Relaxed point defects in ScIn2Tl3Se6 (P-3m1)

Each is one defect in a periodic cell, named by the atoms that it adds and removes. Nearby atoms may have rearranged, and its site needn't be the most stable one. Unless it was free, the lattice is the bulk crystal's, which may come from another functional.

In in place of one Se atom (In15Sc7Se41Tl21, charge +2, atomic moments summing to 0.6 μB), relaxed in r2SCAN+rVV10:
84
Lattice="7.976 6.9074 0 9.97 -3.4537 0 -3.988 0 -22.9522" pbc="T T T"
Se 3.993 -2.316 -21.509
Se 5.965 1.147 -21.498
Se -1.984 1.164 -21.495
Se 1.998 1.153 -21.482
Se 9.964 1.158 -21.481
Se 3.991 4.609 -21.483
Se 7.979 4.606 -21.483
Tl 2.049 -1.176 -19.29
Tl 7.91 2.277 -19.286
Tl 5.996 5.793 -19.282
Tl 5.973 -1.166 -19.25
Tl 0.023 2.315 -19.22
Tl 3.975 2.311 -19.224
Tl 11.963 2.275 -19.231
Se 0.119 -0.068 -16.904
Se 3.997 -0.01 -16.887
Se 7.952 -0.021 -16.904
Se 9.84 3.38 -16.923
Se 13.949 3.457 -16.857
Se 5.946 3.556 -16.853
Se 1.989 3.45 -16.791
In 8.119 -2.387 -15.575
In 11.8 4.513 -15.58
In 5.961 1.267 -15.522
In 9.951 1.128 -15.308
In 1.991 1.154 -15.278
In 7.962 4.59 -15.259
In 3.954 4.609 -15.245
Se 2.087 -1.182 -13.803
Se 9.837 -1.152 -13.794
Se 7.913 2.225 -13.783
Se 11.964 2.418 -13.777
Se 5.953 5.858 -13.785
Se 3.996 2.218 -13.748
In 5.944 -1.151 -13.39
Tl 0.041 0.019 -11.458
Tl 11.985 0.021 -11.454
Tl 5.991 3.509 -11.455
Tl 9.955 3.452 -11.453
Tl 3.975 0.031 -11.218
Tl 8.016 0.05 -11.244
Tl 13.966 3.421 -11.225
Se 7.994 -2.306 -9.186
Se 2.015 1.158 -9.173
Se 5.988 1.171 -9.175
Se 9.979 1.151 -9.174
Se 3.984 4.606 -9.167
Se 7.987 4.616 -9.154
Se 11.966 4.607 -9.16
In 5.986 -1.15 -7.614
In 9.969 -1.145 -7.606
In 3.994 2.296 -7.595
In 7.986 2.325 -7.608
In 11.978 2.307 -7.591
In 6.001 5.748 -7.605
In 9.962 5.755 -7.596
Se 0.005 0.008 -6.093
Se 3.987 -0.006 -6.103
Se 7.972 0.005 -6.123
Se 11.963 -0.005 -6.103
Se 9.978 3.445 -6.091
Se 5.981 3.455 -6.09
Se 13.975 3.451 -6.107
Tl 7.978 -2.296 -3.77
Tl 9.965 1.144 -3.768
Tl 13.954 1.148 -3.774
Tl 1.998 1.151 -3.769
Tl 5.985 1.151 -3.767
Tl 7.979 4.605 -3.781
Tl 11.966 4.604 -3.773
Se 5.982 -1.159 -1.491
Se 9.974 -1.16 -1.495
Se 3.993 2.301 -1.489
Se 7.973 2.301 -1.491
Se 11.961 2.297 -1.496
Se 15.954 2.291 -1.496
Se 9.976 5.747 -1.485
Sc 0.007 -0.003 -0.029
Sc 3.992 0.001 -0.022
Sc 7.977 -0.007 -0.031
Sc 11.961 0.001 -0.027
Sc 9.966 3.447 -0.024
Sc 13.96 3.449 -0.03
Sc 5.98 3.454 -0.019

In in place of one Se atom (In15Sc7Se41Tl21, charge -2, atomic moments summing to 0.6 μB), loosely relaxed in r2SCAN+rVV10:
84
Lattice="7.976 6.9074 0 9.97 -3.4537 0 -3.988 0 -22.9522" pbc="T T T"
Sc 3.99 -0.002 -22.947
Se 7.974 4.612 -21.578
Se 3.972 -2.297 -21.475
Se 9.952 1.139 -21.518
Se -1.986 1.166 -21.498
Se 2.002 1.153 -21.5
Se 5.974 1.171 -21.484
Se 3.992 4.65 -21.505
Tl 3.967 2.424 -19.169
Tl 1.886 -1.143 -19.138
Tl 5.981 -1.146 -19.086
Tl 0.032 2.273 -19.112
Tl 8.001 2.346 -19.145
Tl 11.889 2.276 -19.108
Tl 6.063 5.773 -19.149
Se 3.837 0.124 -17.134
Se 13.945 3.306 -17.099
Se 8.059 0.059 -17.028
Se 1.959 3.444 -16.785
Se 6.009 3.486 -16.841
Se 9.924 3.473 -16.802
Se -0.018 -0.003 -16.708
In 4.011 -2.233 -15.528
In 5.951 1.12 -15.528
In 7.922 -2.318 -15.284
In 9.978 1.142 -15.254
In 3.982 4.623 -15.317
In 1.99 1.146 -15.233
In 7.973 4.589 -15.182
Se 7.989 2.234 -13.758
Se 4.007 2.295 -13.816
Se 12.007 2.354 -13.772
Se 1.985 -1.131 -13.685
Se 10.06 -1.102 -13.654
Se 5.957 5.585 -13.664
In 5.912 -1.172 -13.629
Tl -0.029 -0.007 -11.574
Tl 10.01 3.422 -11.572
Tl 2.105 3.503 -11.633
Tl 5.96 3.357 -11.513
Tl 8.028 0.01 -11.404
Tl 3.985 0.063 -11.415
Tl 13.994 3.448 -11.379
Se 7.982 4.589 -9.156
Se 11.972 4.612 -9.153
Se 7.972 -2.303 -9.112
Se 5.998 1.103 -9.109
Se 10.001 1.142 -9.121
Se 1.946 1.162 -9.124
Se 4.019 4.593 -9.107
In 9.957 5.757 -7.65
In 5.981 -1.173 -7.599
In 9.978 -1.154 -7.586
In 3.977 2.284 -7.627
In 7.998 2.298 -7.633
In 11.968 2.293 -7.617
In 5.995 5.731 -7.615
Se -0.012 -0.033 -6.05
Se 3.968 -0.013 -6.072
Se 5.99 3.424 -6.068
Se 13.951 3.441 -6.053
Se 9.978 3.46 -6.075
Se 7.984 -0.004 -6.046
Se 11.977 -0.006 -6.028
Tl 7.977 -2.309 -3.781
Tl 1.985 1.139 -3.786
Tl 5.972 1.145 -3.786
Tl 13.974 1.142 -3.795
Tl 9.973 1.158 -3.79
Tl 7.969 4.574 -3.797
Tl 11.952 4.603 -3.785
Se 5.995 -1.153 -1.509
Se 9.962 -1.147 -1.492
Se 3.988 2.309 -1.503
Se 7.968 2.29 -1.491
Se 11.964 2.294 -1.511
Se 15.963 2.3 -1.492
Se 9.957 5.764 -1.503
Sc 9.967 -3.436 -0.002
Sc 3.988 0.007 -0.034
Sc 11.955 0.008 -0.009
Sc 5.981 3.458 -0.01
Sc 9.961 3.458 -0.028
Sc 13.96 3.454 -0.026

In in place of one Sc atom (In15Sc6Se42Tl21, charge -2), relaxed in r2SCAN+rVV10:
84
Lattice="7.976 6.9074 0 9.97 -3.4537 0 -3.988 0 -22.9522" pbc="T T T"
Sc 7.983 0.02 -22.932
Sc 5.994 3.428 -22.949
Se 6.002 1.128 -21.458
Se 1.97 1.169 -21.501
Se 9.999 1.193 -21.466
Se 7.957 4.595 -21.47
Se 3.855 -2.191 -21.412
Se -1.872 1.23 -21.392
Se 3.994 4.455 -21.43
Tl 12.029 2.337 -19.258
Tl 5.954 5.773 -19.263
Tl 5.97 -1.177 -19.239
Tl 1.944 -1.094 -19.247
Tl 0.044 2.324 -19.226
Tl 3.965 2.251 -19.247
Tl 7.978 2.31 -19.181
Se 5.986 3.462 -16.859
Se 9.986 3.472 -16.865
Se -0.021 0.032 -16.828
Se 3.998 -0.019 -16.823
Se 7.983 0.003 -16.847
Se 2.026 3.483 -16.843
Se 13.969 3.47 -16.824
In 3.989 -2.297 -15.307
In 7.977 -2.295 -15.299
In 1.996 1.162 -15.331
In 5.982 1.158 -15.33
In 9.974 1.163 -15.342
In 3.991 4.612 -15.314
In 7.979 4.613 -15.344
Se 1.976 -1.147 -13.773
Se 5.986 -1.148 -13.754
Se 9.972 -1.131 -13.769
Se 3.987 2.293 -13.77
Se 7.976 2.307 -13.793
Se 11.947 2.31 -13.764
Se 5.982 5.746 -13.766
Tl 0 0.005 -11.484
Tl 3.986 0 -11.471
Tl 7.971 0.012 -11.481
Tl 5.989 3.442 -11.478
Tl 13.958 3.448 -11.475
Tl 1.995 3.454 -11.48
Tl 9.973 3.457 -11.489
Se 7.977 -2.292 -9.193
Se 2.011 1.145 -9.196
Se 5.982 1.146 -9.165
Se 9.973 1.161 -9.188
Se 3.987 4.584 -9.189
Se 7.972 4.603 -9.203
Se 11.983 4.604 -9.188
In 5.981 5.75 -7.659
In 9.969 5.751 -7.651
In 5.98 -1.16 -7.613
In 9.968 -1.159 -7.645
In 3.984 2.291 -7.616
In 7.976 2.297 -7.627
In 11.963 2.295 -7.63
Se -0.011 -0.016 -6.132
Se 3.973 -0.019 -6.092
Se 7.973 -0.007 -6.098
Se 11.932 -0.027 -6.117
Se 13.98 3.421 -6.129
Se 5.975 3.453 -6.109
Se 9.96 3.474 -6.134
Tl 5.98 1.146 -3.777
Tl 8.003 -2.317 -3.696
Tl 1.93 1.121 -3.703
Tl 13.913 1.131 -3.731
Tl 9.993 1.206 -3.711
Tl 7.99 4.633 -3.72
Tl 12.015 4.55 -3.711
Se 15.83 2.227 -1.569
Se 6.001 -1.138 -1.489
Se 9.963 -0.999 -1.529
Se 3.959 2.262 -1.492
Se 7.955 2.33 -1.501
Se 11.989 2.29 -1.458
Se 10.104 5.65 -1.547
In 0 0.002 -0.004
Sc 3.985 0.001 0
Sc 7.964 0.03 -0.011
Sc 5.974 3.438 -0.028
Sc 13.963 3.455 -0.006

In in place of one Sc atom (In15Sc6Se42Tl21, charge -1, atomic moments summing to 0.6 μB), relaxed in r2SCAN+rVV10:
84
Lattice="7.976 6.9074 0 9.97 -3.4537 0 -3.988 0 -22.9522" pbc="T T T"
Sc 7.984 0.021 -22.934
Sc 5.993 3.435 -22.948
Se 5.99 1.143 -21.46
Se 1.984 1.163 -21.488
Se 9.989 1.175 -21.47
Se 3.987 4.525 -21.453
Se 7.966 4.608 -21.467
Se 3.914 -2.241 -21.443
Se -1.926 1.195 -21.431
Tl 5.978 -1.167 -19.21
Tl 1.977 -1.122 -19.209
Tl 0.02 2.322 -19.199
Tl 3.983 2.281 -19.21
Tl 7.979 2.31 -19.169
Tl 12.003 2.324 -19.218
Tl 5.963 5.766 -19.222
Se 7.98 0.004 -16.854
Se 2.014 3.471 -16.854
Se 5.982 3.461 -16.858
Se 9.981 3.47 -16.869
Se -0.012 0.024 -16.849
Se 3.995 -0.006 -16.844
Se 13.964 3.466 -16.837
In 3.99 -2.295 -15.314
In 7.973 -2.299 -15.307
In 1.995 1.158 -15.332
In 5.978 1.156 -15.326
In 9.972 1.158 -15.339
In 3.986 4.614 -15.315
In 7.978 4.614 -15.34
Se 1.982 -1.149 -13.785
Se 5.982 -1.148 -13.764
Se 9.967 -1.142 -13.784
Se 3.981 2.3 -13.78
Se 7.973 2.307 -13.799
Se 11.948 2.307 -13.777
Se 5.98 5.747 -13.773
Tl 0.002 0.006 -11.48
Tl 3.987 -0.002 -11.473
Tl 7.975 0.011 -11.481
Tl 5.983 3.443 -11.477
Tl 13.957 3.447 -11.478
Tl 1.994 3.454 -11.479
Tl 9.972 3.458 -11.486
Se 7.978 -2.293 -9.185
Se 2.01 1.148 -9.182
Se 5.985 1.148 -9.159
Se 9.976 1.156 -9.178
Se 3.992 4.596 -9.175
Se 7.977 4.602 -9.194
Se 11.977 4.604 -9.173
In 5.986 5.753 -7.652
In 5.981 -1.159 -7.618
In 9.972 -1.158 -7.645
In 3.987 2.297 -7.618
In 7.979 2.299 -7.631
In 11.964 2.297 -7.628
In 9.968 5.75 -7.645
Se -0.006 -0.01 -6.122
Se 3.977 -0.015 -6.09
Se 7.977 -0.006 -6.1
Se 11.944 -0.016 -6.104
Se 13.971 3.43 -6.111
Se 5.979 3.451 -6.102
Se 9.964 3.461 -6.115
Tl 5.979 1.145 -3.789
Tl 13.938 1.135 -3.759
Tl 7.981 4.623 -3.75
Tl 7.994 -2.31 -3.736
Tl 1.956 1.132 -3.742
Tl 9.976 1.176 -3.748
Tl 11.982 4.579 -3.749
Se 5.993 -1.15 -1.492
Se 9.971 -1.068 -1.507
Se 3.97 2.282 -1.489
Se 7.969 2.314 -1.498
Se 11.976 2.295 -1.471
Se 15.884 2.261 -1.529
Se 10.045 5.698 -1.516
In 9.97 -3.452 -0.004
Sc 3.996 0.002 -0.004
Sc 7.966 0.022 -0.011
Sc 5.975 3.436 -0.024
Sc 13.952 3.455 -0.003
